Relaxed structures from a DFT study of these cases:
- an O vacancy with added 2 F near the interface of amorphous Al2O3 on amorphous InGaZnO4
- an O vacancy near the interface of amorphous Al2O3 on amorphous InGaZnO4

They can include metastable forms and reference structures, such as a clean host or a free molecule. Learned potentials proposed many of the starting structures, and made any amorphous part.

A periodic cell (Al52F2Ga20In20O157Zn20), relaxed in r2SCAN:
271
Lattice="11 0 0 0 11 0 0 0 25.6374" pbc="T T T"
O 0.297 9.935 0.243
Ga 8.305 3.774 0.321
O 7.576 9.481 0.252
In 2.581 3.949 0.484
O 5.714 7.185 0.634
Zn 6.939 0.257 0.664
Zn 3.577 0.542 0.673
Ga 5.701 5.303 1.078
O 8.983 5.344 1.104
In 3.595 7.517 1.073
O 1.417 7.734 1.138
In 9.426 9.105 1.064
O 5.862 3.231 1.168
In 10.969 6.158 1.187
O 3.846 5.389 1.306
O 3.106 2.208 1.633
O 9.085 2.675 1.61
O 3.365 9.81 1.577
Zn 10.984 2.913 1.651
O 0.42 0.992 1.756
Zn 1.488 9.651 1.847
O 0.943 4.479 2.185
O 5.825 0.291 2.334
O 9.656 7.553 2.546
O 8.82 10.605 2.482
Ga 5.811 2.12 2.571
O 6.401 5.558 2.866
Zn 8.457 5.822 2.965
Ga 10.391 0.31 3.107
O 4.315 7.699 3.084
Ga 2.852 2.027 3.428
Zn 8.858 2.878 3.516
O 0.421 9.733 3.501
In 4.297 9.881 3.473
O 1.062 6.721 3.704
O 7.171 2.078 3.821
O 4.605 2.682 3.888
Zn 4.999 4.694 3.982
Ga 1.349 4.876 3.975
Ga 10.747 7.988 3.982
O 2.917 0.353 4.125
In 7.4 10.921 4.141
O 9.352 4.553 4.265
Zn 2.887 7.122 4.265
In 6.044 7.323 4.302
O 1.645 3.004 4.365
O 6.047 9.389 4.448
O 10.112 1.472 4.504
O 3.213 5.191 4.564
O 7.937 6.897 5.016
Zn 1.629 10.195 5.037
O 2.976 8.833 5.125
Ga 5.707 2.413 5.51
O 6.174 4.219 5.535
O 8.778 10.066 5.504
Zn 0.116 2.956 5.662
O 10.663 8.121 5.782
O 6.584 0.885 5.944
O 0.847 4.905 5.889
In 8.275 4.986 5.973
O 5.061 6.82 6.127
In 2.787 4.037 6.375
In 9.776 0.548 6.52
O 4.127 2.316 6.583
In 8.677 8.24 6.62
Zn 0.286 6.524 6.741
O 0.838 10.745 6.726
In 3.876 8.284 6.941
O 9.705 2.635 7.033
Zn 2.717 0.926 7.11
O 1.477 2.527 7.178
O 4.134 10.39 7.311
Zn 5.638 5.387 7.38
O 9.407 6.288 7.397
O 1.745 7.667 7.606
In 6.342 10.817 7.675
O 7.416 4.434 7.803
O 7.023 8.804 7.802
Ga 0.805 9.278 7.88
O 3.982 4.503 8.024
O 8.421 0.409 8.167
In 8.066 2.554 8.519
O 6.054 1.878 8.639
Ga 4.387 2.71 8.553
O 10.102 9.018 8.585
In 0.231 3.045 8.806
Zn 8.528 5.509 9.036
O 3.306 1.163 9.115
O 4.18 8.315 9.052
Ga 3.855 10.211 9.216
O 5.91 6.102 9.271
O 1.934 9.752 9.339
O 10.932 1.093 9.497
Zn 2.239 7.586 9.579
O 9.425 3.804 9.655
In 6.29 8.138 9.659
O 5.672 10.39 9.815
O 1.683 3.882 10.015
In 9.333 10.95 10.033
Zn 1.624 0.507 10.107
Ga 9.977 7.889 10.106
O 8.305 7.064 10.222
Ga 4.68 5.274 10.344
O 4.523 3.408 10.38
O 0.473 6.904 10.369
Zn 6.076 1.273 10.55
O 8.028 1.524 10.59
O 3.187 6.394 10.762
Ga 2.871 2.99 11.202
O 9.764 9.357 11.277
In 1.191 5.307 11.601
O 2.159 1.381 11.695
In 9.163 2.853 11.735
O 3.366 9.347 11.814
O 5.883 8.476 11.943
O 5.426 5.918 12.017
Zn 7.516 6.279 11.968
Ga 4.212 7.498 11.964
O 5.18 1.22 12.227
O 10.947 3.652 12.259
O 8.109 4.542 12.408
Zn 4.983 10.32 12.36
O 2.835 4.223 12.54
O 10.092 1.038 12.72
Ga 0.911 1.242 13.026
Ga 9.792 8.926 13.075
O 8.29 7.756 13.194
Ga 2.277 9.104 13.315
Zn 4.349 4.895 13.443
O 0.535 8.255 13.414
O 3.257 7.346 13.502
O 0.572 5.589 13.64
Ga 5.907 2.03 13.67
O 7.763 2.169 13.739
Ga 6.679 8.439 13.754
O 1.511 10.731 13.902
O 5.861 3.827 14.023
O 6.222 10.195 14.039
Al 0.045 3.971 14.053
Al 7.728 4.062 14.064
O 0.958 2.479 14.338
Al 0.637 6.96 14.645
O 9.492 9.93 14.563
In 9.285 1.056 14.761
O 9.418 3.758 14.837
O 7.458 5.592 15.046
O 3.107 9.228 15.103
O 5.742 7.634 15.221
Al 3.648 7.505 15.314
O 5.304 1.462 15.372
O 4.145 5.702 15.352
O 10.2 7.209 15.618
Al 1.933 10.431 15.646
Al 6.153 10.934 15.64
O 1.976 6.762 15.73
O 3.069 3.401 15.811
Al 5.84 5.739 15.869
Al 9.841 8.965 16.018
Al 1.404 2.509 16.075
O 0.654 4.245 16.083
Al 2.452 5.043 16.076
Al 8.628 6.484 16.09
O 7.799 0.27 16.197
O 2.247 0.992 16.299
O 8.207 8.268 16.349
Al 4.598 2.783 16.409
O 0.457 9.655 16.375
O 10.512 1.829 16.48
Al 9.811 3.533 16.659
O 5.754 4.131 16.802
O 5.509 9.768 16.789
Al 6.55 8.29 16.94
O 8.891 5.075 17.171
O 8.055 2.724 17.262
O 3.965 7.655 17.281
O 6.656 6.49 17.388
Al 7.288 4.234 17.66
O 2.701 10.16 17.687
Al 7.888 1.063 17.774
O 2.549 5.185 17.85
Al 4.155 9.308 17.811
O 4.271 1.965 17.929
O 1.516 2.563 18.049
Al 2.605 1.05 18.142
Al 0.971 9.566 18.096
Al 2.763 6.849 18.331
O 10.275 3.457 18.5
O 1.404 7.917 18.541
O 6.433 0.532 18.648
Al 10.83 1.728 18.631
Al 1.187 4.265 18.641
O 10.238 9.051 18.601
O 6.855 8.639 18.732
O 0.863 0.2 18.837
O 9.291 0.64 18.758
O 0.152 5.686 18.883
Al 7.26 6.869 19.141
Al 9.474 5.002 19.197
O 8.995 6.767 19.178
Al 10.735 7.385 19.245
O 7.463 4.726 19.342
Al 5.069 1.557 19.479
O 4.516 9.348 19.597
Al 9.405 10.11 19.743
Al 6.264 10.046 19.796
O 3.288 0.902 19.88
O 3.506 6.727 19.939
O 1.912 4.229 20.347
O 0.42 1.933 20.444
O 6.022 6.464 20.364
O 5.999 2.813 20.453
F 7.853 10.821 20.63
Al 0.916 0.216 20.723
Al 4.86 7.797 20.724
F 8.622 8.738 20.71
Al 6.186 4.653 20.776
O 2.015 9.763 20.849
O 5.474 0.395 20.877
O 9.776 4.729 20.947
O 0.137 7.455 20.98
Al 3.705 10.488 20.951
Al 2.974 5.474 21.057
O 10.353 10.465 21.152
O 6.217 8.939 21.368
Al 1.302 2.995 21.476
O 4.413 4.586 21.623
Al 6.613 1.659 21.813
Al 0.076 5.787 21.818
Al 1.658 8.178 21.773
O 3.64 8.286 21.987
Al 7.692 9.578 22.111
O 1.859 6.29 22.158
O 8.277 2.363 22.262
O 7.206 4.873 22.3
Al 8.881 4.201 22.39
O 1.012 0.489 22.54
O 2.709 2.47 22.496
O 0.454 3.99 22.639
O 3.854 10.928 22.77
Al 4.167 3.379 22.904
Al 10.621 10.281 22.933
O 7.003 0.088 22.976
O 5.626 2.398 23.121
O 9.82 5.972 23.102
O 9.085 9.159 23.157
Al 2.481 0.876 23.318
O 0.774 8.865 23.281
O 5.048 6.462 23.559
Al 4.154 7.923 23.622
Al 6.596 5.773 23.707
Al 5.369 10.828 23.712
Al 9.312 7.486 23.798
Al 8.728 1.758 23.884
O 10.033 0.591 24.225
O 9.33 3.571 24.214
O 7.598 7.184 24.178
O 5.383 9.124 24.229
Al 0.115 3.972 24.338
O 4.079 3.49 24.674
O 2.844 8.053 24.757
O 2.159 0.565 24.979
Al 5.726 2.647 25.014
Al 1.063 8.405 25.023
O 6.708 4.625 25.096
O 5.213 0.809 25.209
O 7.513 1.967 25.178
O 1.013 5.186 25.218
Al 6.575 8.234 25.197
O 10.292 7.67 25.266
O 0.615 2.62 25.363
Al 0.462 0.779 25.528

A periodic cell (Al52F2Ga20In20O157Zn20), relaxed in r2SCAN:
271
Lattice="11 0 0 0 11 0 0 0 25.6374" pbc="T T T"
O 7.595 9.542 0.21
O 0.275 9.952 0.203
Ga 8.306 3.819 0.339
In 2.561 4.03 0.529
Zn 6.955 0.298 0.715
Zn 3.49 0.624 0.697
O 5.753 7.264 0.693
In 3.617 7.607 0.976
In 9.42 9.126 1.044
Ga 5.689 5.371 1.11
O 8.981 5.385 1.121
O 1.439 7.76 1.053
O 5.806 3.28 1.221
In 10.965 6.197 1.167
O 3.835 5.488 1.288
O 9.088 2.717 1.625
Zn 10.994 2.931 1.63
O 3.344 9.864 1.562
O 0.382 0.999 1.72
O 3.035 2.267 1.664
Zn 1.465 9.667 1.811
O 0.939 4.512 2.171
O 5.84 0.317 2.385
O 9.664 7.591 2.529
O 8.793 10.632 2.463
Ga 5.814 2.151 2.603
O 6.389 5.59 2.89
Zn 8.46 5.86 2.983
O 4.298 7.752 3.043
Ga 10.371 0.328 3.087
Ga 2.843 2.06 3.461
Zn 8.87 2.904 3.529
O 0.416 9.757 3.481
In 4.275 9.909 3.47
O 1.049 6.747 3.668
O 7.175 2.121 3.848
O 4.596 2.703 3.913
Zn 4.992 4.717 4.006
Ga 1.334 4.905 3.977
Ga 10.742 8.018 3.977
O 2.901 0.38 4.145
In 7.378 10.943 4.145
Zn 2.881 7.149 4.21
O 9.37 4.581 4.272
In 6.025 7.357 4.279
O 1.616 3.04 4.364
O 10.112 1.483 4.491
O 6.018 9.415 4.472
O 3.202 5.218 4.562
O 7.929 6.915 4.986
Zn 1.609 10.208 5.043
O 2.956 8.843 5.117
Ga 5.718 2.44 5.528
O 6.174 4.249 5.547
O 8.773 10.075 5.476
Zn 0.121 2.979 5.67
O 10.651 8.143 5.775
O 0.854 4.942 5.902
O 6.589 0.909 5.961
In 8.279 5.009 5.972
O 5.062 6.841 6.111
In 2.791 4.082 6.399
In 9.769 0.558 6.493
O 4.139 2.356 6.599
In 8.655 8.253 6.593
O 0.822 10.756 6.737
Zn 0.278 6.557 6.751
In 3.875 8.306 6.927
O 9.724 2.638 7.03
Zn 2.738 0.947 7.105
O 1.495 2.544 7.171
O 4.135 10.41 7.307
Zn 5.656 5.408 7.362
O 9.391 6.321 7.389
O 1.734 7.693 7.614
In 6.345 10.839 7.692
O 7.437 4.429 7.797
O 7.04 8.828 7.813
Ga 0.804 9.304 7.911
O 4.005 4.531 8.048
O 8.435 0.417 8.149
In 8.082 2.553 8.526
Ga 4.402 2.72 8.568
O 6.068 1.892 8.67
O 10.117 9.054 8.661
In 0.245 3.05 8.798
Zn 8.528 5.524 9.034
O 4.195 8.33 9.036
O 3.309 1.179 9.108
O 5.947 6.122 9.239
Ga 3.866 10.224 9.219
O 1.951 9.768 9.352
O 10.921 1.13 9.568
O 9.444 3.813 9.644
Zn 2.256 7.587 9.573
In 6.31 8.153 9.672
O 5.677 10.413 9.819
O 1.685 3.916 9.998
In 9.345 10.902 10.006
Zn 1.63 0.52 10.107
O 8.33 7.059 10.245
Ga 9.992 7.906 10.184
Ga 4.698 5.283 10.285
O 4.521 3.419 10.39
O 0.496 6.922 10.391
Zn 6.096 1.281 10.598
O 8.056 1.492 10.586
O 3.219 6.395 10.735
Ga 2.853 3.009 11.187
O 9.765 9.369 11.351
In 1.181 5.324 11.619
O 2.18 1.389 11.687
In 9.246 2.807 11.686
O 3.394 9.334 11.819
Ga 4.245 7.505 11.933
O 5.907 8.48 11.919
O 5.462 5.905 11.973
Zn 7.561 6.235 11.986
O 5.194 1.249 12.282
O 0.019 3.597 12.255
O 8.136 4.46 12.348
Zn 4.986 10.335 12.42
O 2.798 4.223 12.545
O 10.097 1.032 12.781
Ga 0.931 1.233 13.019
O 8.31 7.725 13.206
Ga 9.793 8.931 13.172
Ga 2.273 9.039 13.29
Zn 4.313 4.955 13.354
O 0.53 8.224 13.442
O 3.275 7.265 13.455
O 0.499 5.584 13.648
Ga 6.691 8.4 13.743
Ga 5.876 2.061 13.756
O 7.722 2.144 13.793
O 1.53 10.7 13.846
Al 7.845 3.987 14.015
O 6.276 10.162 14.033
Al 0.117 3.922 14.055
O 5.866 3.913 14.089
O 1.056 2.448 14.342
Al 0.592 6.938 14.696
O 9.476 9.883 14.698
In 9.297 1.036 14.802
O 9.496 3.645 14.804
O 7.568 5.495 14.954
O 3.142 9.186 15.034
O 5.717 7.536 15.123
O 4.132 5.614 15.324
Al 3.677 7.446 15.277
O 5.288 1.357 15.402
Al 5.858 5.306 15.601
Al 1.964 10.392 15.566
O 1.988 6.71 15.702
O 10.173 7.201 15.698
Al 6.227 10.854 15.655
O 3.087 3.32 15.876
Al 1.439 2.438 16.098
O 0.697 4.203 16.079
Al 2.481 4.987 16.068
Al 8.581 6.44 16.12
O 7.829 0.297 16.25
Al 9.811 8.928 16.217
O 2.281 0.905 16.333
O 0.552 9.58 16.321
O 10.594 1.806 16.49
Al 4.547 2.596 16.495
O 8.108 8.177 16.454
Al 9.869 3.51 16.648
O 5.749 3.881 16.765
O 5.631 9.681 16.802
Al 6.372 7.979 16.867
O 8.142 2.768 17.196
O 8.997 5.052 17.171
O 6.725 6.115 17.183
O 3.961 7.657 17.192
Al 7.289 4.254 17.565
Al 7.909 1.151 17.789
O 2.54 5.183 17.842
O 2.806 10.084 17.765
Al 4.304 9.269 17.86
O 4.231 1.833 18.042
Al 1.079 9.505 18.022
O 1.573 2.52 18.08
Al 2.619 0.936 18.203
Al 2.798 6.853 18.281
O 10.246 9.041 18.373
O 10.36 3.465 18.5
Al 10.918 1.754 18.626
Al 1.187 4.265 18.626
O 1.397 7.869 18.585
O 6.174 7.97 18.683
O 0.888 0.132 18.808
O 6.49 0.706 18.753
O 9.356 0.815 18.752
O 0.126 5.686 18.925
F 7.942 9.645 19.006
Al 7.163 6.544 19.099
Al 9.454 4.973 19.157
O 8.901 6.78 19.154
Al 10.652 7.373 19.153
O 7.452 4.653 19.291
Al 9.51 10.249 19.516
Al 5.019 1.526 19.616
O 4.677 9.554 19.593
O 3.642 6.761 19.843
Al 6.441 10.215 19.84
O 3.228 0.789 20.058
O 1.935 4.276 20.334
O 0.486 1.892 20.446
Al 5.164 7.843 20.416
O 6.105 6.322 20.535
O 5.898 2.838 20.56
Al 1.056 0.167 20.673
Al 6.112 4.603 20.914
O 9.695 4.691 20.928
O 10.863 7.457 20.929
O 2.04 9.616 20.877
O 5.591 0.411 21.002
Al 3.007 5.578 20.991
O 10.468 10.268 20.982
F 8.123 10.928 20.977
Al 3.759 10.25 21.075
O 6.638 8.929 21.151
Al 1.327 3.028 21.443
O 4.336 4.632 21.714
Al 10.992 5.765 21.726
Al 1.316 8.191 21.671
O 4.135 8.493 21.82
Al 6.577 1.718 21.904
O 1.811 6.454 21.978
O 8.237 2.392 22.302
Al 7.603 9.794 22.286
Al 8.837 4.218 22.417
O 7.157 4.827 22.408
O 1 0.414 22.494
O 2.661 2.484 22.535
O 0.477 4.059 22.596
Al 10.574 10.298 22.829
O 3.837 10.944 22.84
Al 4.096 3.413 22.973
O 9.056 9.165 23.023
O 9.792 5.975 23.067
O 6.949 0.196 23.176
O 5.569 2.446 23.202
O 0.638 8.837 23.233
Al 2.436 0.877 23.301
Al 4.207 8.016 23.497
O 5.011 6.508 23.679
Al 9.298 7.506 23.745
Al 6.559 5.81 23.755
Al 5.3 10.913 23.838
Al 8.685 1.789 23.917
O 9.991 0.596 24.159
O 9.322 3.602 24.213
O 7.594 7.217 24.178
O 5.42 9.183 24.23
Al 0.112 3.999 24.303
O 2.844 8.168 24.618
O 4.03 3.536 24.733
O 2.113 0.591 24.964
Al 1.051 8.436 24.963
Al 5.687 2.71 25.083
O 7.494 2.033 25.232
O 6.687 4.677 25.16
O 0.999 5.212 25.198
O 10.265 7.692 25.229
Al 6.585 8.272 25.202
O 5.173 0.881 25.32
O 0.562 2.632 25.327
Al 0.416 0.796 25.494

A periodic cell (Al52F2Ga20In20O157Zn20), relaxed in r2SCAN:
271
Lattice="11 0 0 0 11 0 0 0 25.6374" pbc="T T T"
O 7.551 9.487 0.228
Ga 8.302 3.697 0.267
O 0.311 9.884 0.308
In 2.526 3.931 0.511
Zn 6.944 0.291 0.63
Zn 3.501 0.535 0.678
O 5.672 7.166 0.664
In 9.406 9.11 1.042
Ga 5.673 5.271 1.08
O 8.942 5.29 1.074
In 3.551 7.474 1.088
O 1.383 7.673 1.146
O 5.821 3.215 1.168
In 10.914 6.128 1.155
O 3.819 5.354 1.343
O 9.059 2.631 1.606
O 3.337 9.801 1.598
O 3.086 2.186 1.66
Zn 10.952 2.897 1.651
O 0.431 0.988 1.789
Zn 1.472 9.57 1.884
O 0.902 4.473 2.196
O 5.837 0.27 2.337
O 9.625 7.532 2.528
O 8.807 10.589 2.48
Ga 5.764 2.099 2.561
O 6.378 5.544 2.865
Zn 8.428 5.786 2.925
Ga 10.378 0.292 3.104
O 4.275 7.687 3.097
Ga 2.82 2.005 3.447
Zn 8.83 2.865 3.502
O 0.395 9.711 3.524
In 4.268 9.872 3.483
O 1.032 6.713 3.749
O 7.13 2.091 3.82
O 4.576 2.672 3.893
Zn 4.96 4.681 3.961
Ga 1.316 4.868 3.985
Ga 10.702 7.968 3.978
In 7.366 10.912 4.108
O 2.904 0.348 4.185
O 9.336 4.542 4.247
Zn 2.856 7.114 4.289
In 6.018 7.309 4.28
O 1.621 3.001 4.376
O 10.089 1.461 4.498
O 6.017 9.377 4.461
O 3.188 5.183 4.579
O 7.913 6.89 4.996
O 2.953 8.826 5.145
Zn 1.594 10.175 5.057
Ga 5.722 2.418 5.483
O 6.158 4.234 5.522
O 8.742 10.05 5.475
Zn 0.121 2.934 5.672
O 10.63 8.121 5.785
O 6.595 0.89 5.938
O 0.833 4.894 5.921
In 8.264 4.986 5.951
O 5.056 6.824 6.125
In 2.785 4.043 6.391
In 9.751 0.529 6.477
O 4.15 2.331 6.588
In 8.636 8.224 6.575
Zn 0.269 6.531 6.739
O 0.805 10.739 6.744
In 3.877 8.289 6.941
O 9.73 2.611 7.042
Zn 2.75 0.927 7.094
O 1.5 2.51 7.189
Zn 5.646 5.38 7.348
O 4.141 10.395 7.317
O 9.378 6.3 7.388
O 1.724 7.678 7.625
In 6.349 10.815 7.657
O 7.42 4.414 7.782
O 7.029 8.807 7.796
Ga 0.799 9.29 7.913
O 4 4.513 8.038
O 8.432 0.4 8.146
In 8.085 2.542 8.5
Ga 4.417 2.71 8.54
O 6.076 1.865 8.637
O 10.118 9.059 8.682
In 0.239 3.05 8.802
Zn 8.506 5.52 9.02
O 4.192 8.315 9.047
O 3.334 1.171 9.124
O 5.955 6.109 9.248
Ga 3.87 10.213 9.226
O 1.952 9.771 9.352
O 10.932 1.145 9.608
O 9.418 3.809 9.639
Zn 2.259 7.602 9.579
In 6.311 8.143 9.653
O 5.693 10.373 9.817
O 1.705 3.919 9.983
In 9.36 10.902 9.99
Zn 1.647 0.531 10.108
O 8.326 7.066 10.244
Ga 9.992 7.908 10.19
Ga 4.71 5.281 10.301
O 4.564 3.416 10.369
O 0.504 6.941 10.414
Zn 6.107 1.256 10.532
O 8.058 1.482 10.584
O 3.221 6.401 10.75
Ga 2.898 3.02 11.153
O 9.756 9.376 11.358
In 1.252 5.345 11.591
O 2.192 1.429 11.687
In 9.178 2.839 11.686
O 3.421 9.346 11.784
O 5.456 5.911 11.995
Zn 7.545 6.273 11.97
Ga 4.257 7.492 11.959
O 5.933 8.462 11.962
O 5.238 1.201 12.219
O 10.963 3.683 12.178
Zn 5.052 10.303 12.348
O 8.151 4.531 12.408
O 2.856 4.233 12.516
O 10.127 1.105 12.787
Ga 0.948 1.329 13.016
O 8.341 7.732 13.241
Ga 9.821 8.946 13.167
Ga 2.31 9.11 13.264
Zn 4.374 4.887 13.414
O 0.579 8.267 13.413
O 3.276 7.359 13.487
Ga 5.962 2.021 13.65
O 0.628 5.586 13.678
O 7.813 2.191 13.788
Ga 6.732 8.429 13.776
O 1.553 10.775 13.811
Al 0.012 3.985 13.923
O 5.88 3.82 14
O 6.295 10.188 14.042
Al 7.762 4.058 14.063
O 0.994 2.585 14.344
Al 0.682 6.986 14.657
O 9.546 9.914 14.687
In 9.324 1.033 14.792
O 9.485 3.858 14.85
O 7.474 5.589 15.021
O 3.161 9.273 15.059
O 5.739 7.625 15.214
O 5.333 1.446 15.335
O 4.154 5.715 15.329
Al 3.675 7.537 15.303
Al 1.977 10.49 15.516
O 10.261 7.231 15.645
Al 6.197 10.929 15.638
O 2.015 6.789 15.747
O 3.099 3.418 15.828
Al 5.849 5.733 15.827
Al 8.687 6.484 16.001
Al 1.431 2.53 16.087
Al 2.515 5.074 16.105
O 7.823 0.318 16.213
Al 9.886 8.953 16.212
O 2.321 1.009 16.252
Al 4.661 2.801 16.338
O 8.187 8.213 16.298
O 0.599 9.659 16.291
O 0.734 4.253 16.366
O 10.556 1.866 16.461
Al 9.849 3.584 16.676
O 5.782 4.132 16.738
O 5.551 9.768 16.786
Al 6.545 8.232 16.923
O 8.076 2.822 17.222
O 8.925 5.153 17.184
O 3.958 7.716 17.289
O 6.621 6.417 17.383
Al 7.294 4.344 17.619
Al 7.888 1.171 17.75
O 2.786 10.259 17.792
O 4.412 1.989 17.877
O 2.619 5.231 17.877
Al 4.224 9.345 17.857
Al 1.108 9.573 17.975
Al 2.811 1.129 18.069
O 1.573 2.484 18.084
O 10.114 8.997 18.222
Al 2.775 6.897 18.351
O 10.319 3.486 18.513
Al 1.14 4.321 18.476
Al 10.896 1.777 18.636
O 1.396 7.969 18.558
O 6.515 0.519 18.654
O 9.285 0.847 18.748
O 6.807 8.54 18.696
O 0.1 5.75 18.77
O 0.61 0.024 18.86
Al 7.225 6.806 19.147
Al 9.468 5.045 19.223
Al 10.711 7.408 19.214
O 7.463 4.772 19.329
O 8.959 6.843 19.351
Al 9.78 10.302 19.401
Al 5.179 1.553 19.46
O 4.598 9.365 19.642
O 3.42 0.925 19.827
Al 6.39 9.974 19.771
O 3.473 6.791 19.967
O 1.813 4.285 20.285
F 8.148 10.144 20.323
O 0.467 1.838 20.425
O 5.977 2.853 20.447
O 5.967 6.446 20.361
Al 0.937 0.108 20.727
Al 6.135 4.669 20.799
Al 4.888 7.814 20.767
O 5.637 0.391 20.868
O 9.784 4.697 20.945
O 0.171 7.407 20.934
O 2.14 9.786 20.856
O 10.536 10.033 20.933
Al 3.793 10.531 20.936
Al 2.923 5.49 21.025
Al 1.268 3.017 21.41
O 6.376 8.909 21.374
O 4.335 4.581 21.613
Al 0.082 5.763 21.823
Al 1.665 8.179 21.769
Al 6.536 1.753 21.87
O 3.685 8.286 22.024
O 1.861 6.298 22.184
Al 7.675 9.798 22.23
F 9.041 0.271 22.315
O 8.147 2.493 22.297
O 7.168 4.942 22.291
Al 8.839 4.242 22.408
O 0.869 0.428 22.521
O 2.634 2.429 22.453
O 0.478 3.989 22.633
O 3.821 10.973 22.738
Al 10.498 10.201 22.812
Al 4.049 3.399 22.92
O 9.033 8.98 23.008
O 6.825 0.146 23.061
O 5.529 2.471 23.131
O 9.775 5.922 23.079
Al 2.365 0.835 23.276
O 0.739 8.846 23.261
O 4.988 6.417 23.611
Al 6.542 5.752 23.734
Al 4.116 7.883 23.661
Al 8.73 1.643 23.804
Al 9.24 7.405 23.8
Al 5.242 10.818 23.791
O 9.35 3.533 24.206
Al 0.12 3.927 24.333
O 7.551 7.131 24.256
O 5.322 9.107 24.271
O 10.016 0.568 24.455
O 3.99 3.499 24.687
O 2.8 8.044 24.776
O 2.118 0.513 24.947
Al 5.677 2.674 25.004
Al 1.022 8.393 25.014
O 7.486 1.954 25.129
O 6.658 4.573 25.085
O 5.144 0.836 25.244
O 0.972 5.181 25.206
O 10.247 7.662 25.239
Al 6.533 8.22 25.231
O 0.668 2.615 25.392
Al 0.438 0.744 25.57
